Relaxed surfaces of OsSi2 (C2/m)

Miller indices refer to the conventional cell with roughly a = 8.6 Å, b = 3.0 Å, c = 7.5 Å, beta = 118.9°. A slab's termination, or an adsorbate's site, needn't be the most stable one. Unless it was free, the lattice is the bulk crystal's, which may come from another functional.

A (20-1) slab (4 Os and 8 Si atoms), relaxed in RPBE:
12
Lattice="3.0201 0 0 1.5101 6.635 0 0 0 21.463" pbc="T T F"
Si 3.021 0.901 7.165
Si 1.51 3.81 7.484
Os 3.019 5.67 8.179
Os 1.51 1.822 9.089
Si 3.02 3.667 9.626
Si 1.51 6.546 9.921
Si 1.511 1.514 11.542
Si 3.02 4.394 11.837
Os 1.51 6.238 12.374
Os 3.021 2.39 13.284
Si 1.511 4.25 13.979
Si 1.51 0.524 14.298

A (20-1) slab with C added as an adsorbate (1 C, 8 Os and 16 Si atoms), relaxed in RPBE with the first 12 atoms held:
25
Lattice="6.0402 0 0 1.5101 6.635 0 0 0 21.463" pbc="T T F"
Si 3.021 0.901 5.915
Si 6.041 0.901 5.915
Si 1.51 3.81 6.234
Si 4.53 3.81 6.234
Os 3.019 5.67 6.929
Os 6.04 5.67 6.929
Os 1.51 1.822 7.839
Os 4.53 1.822 7.839
Si 3.02 3.667 8.376
Si 6.04 3.667 8.376
Si 1.51 6.546 8.671
Si 4.53 6.546 8.671
Si 1.523 1.518 10.277
Si 4.519 1.53 10.278
Si 3.026 4.338 10.614
Si 6.027 4.382 10.577
Os 1.511 6.22 11.09
Os 4.527 6.222 11.201
Os 6.051 2.357 12.033
Os 3.009 2.348 12.115
Si 1.493 4.148 12.806
Si 4.546 4.196 12.766
Si 1.376 0.508 12.99
Si 4.654 0.51 12.972
C 1.499 5.89 13.449
